Computed properties of ZrNbZn (I4mm)

ZrNbZn was modelled from ZrTiAg (I4mm; itself a constructed crystal) by replacing Ag by Zn, then replacing Ti by Nb.

Method
The geometry is from r2SCAN (500 eV cutoff) under symmetry constraints. Values from the hybrid HSE06, PBEsol and the machine-learned potential PET-MAD-S 1.6 follow a separate relaxation.

Computing times, on virtual CPUs of a shared AMD EPYC server
Method | k-points | One run
r2SCAN | 11×11×11 | 34 s on 1 CPU
PBEsol | 11×11×11 | 25 s on 1 CPU
r2SCAN+SOC | 11×11×11 | 59 s on 1 CPU
HSE06 | 9×9×9 | 31 s on 4 CPUs
PET-MAD-S 1.6 | n/a | under 1 s on 1 CPU
PBEsol+DMFT (w2dynamics) | 18×18×18 | not given
One run is the wall time to compute the 3-atom cell from scratch, at fixed geometry with those k-points, plus any analysis of its bands, orbitals and charges, which differs between methods. DMFT's k-points and times are for primitive cells, which can have fewer atoms, and one run covers its bands and all the iterations of its loop.

The cell's proportions changed by 31% as it relaxed. The Fermi velocity is from interpolated bands, which at times puts it 10 to 20% too low. HSE06 tends to make a metal's bands too wide and its moments too large, so a GGA is often nearer to measurement. The density of states is a broadened average over interpolated bands, and can be 20% or more from the value at the Fermi level itself.

Structure
The crystal is tetragonal (I4mm). Its primitive cell in extended XYZ format, in Å:
3
Lattice="2.8989 0 0 0 0 -2.8989 1.4495 6.5043 1.4495" pbc="T T T"
Nb 1.449 2.228 -1.449
Zr 1.449 6.337 -1.449
Zn 2.899 4.196 0

Properties
Property | r2SCAN | HSE06 | PBEsol | PET-MAD-S 1.6
Formation energy (eV/atom) | −0.056 | −0.028 | −0.049 | −0.069
Volume per atom (Å³) | 18.22 | 18.41 | 17.66 | 18.27
Bulk modulus (GPa) | n/a | 111 | 130 | 105
Density of states at E_F (states/eV per atom) | 0.96 | 0.60 | 0.95 | n/a
Highest phonon at Γ (cm⁻¹) | 202 | 206 | 207 | 204
Mean Fermi velocity (10⁵ m/s) | 3.0 | 3.9 | 2.9 | n/a

It has no band gap in r2SCAN, and the states at the Fermi level are mainly Zr d and Nb d. It has none in HSE06 either. With 15×15×15 k-points in place of 11×11×11, r2SCAN gives a mean Fermi velocity of 3.4 × 10⁵ m/s. Dynamical mean-field theory (PBEsol+DMFT in w2dynamics; U = 3 eV and J = 0.48 eV on Nb d) describes the paramagnet at 600 K. Such results depend on U and J. The paramagnet is a Fermi liquid. It has a mass enhancement of 1.1 and no large unscreened d moment.

Stability
At 0 K, r2SCAN finds no imaginary vibration at the zone centre.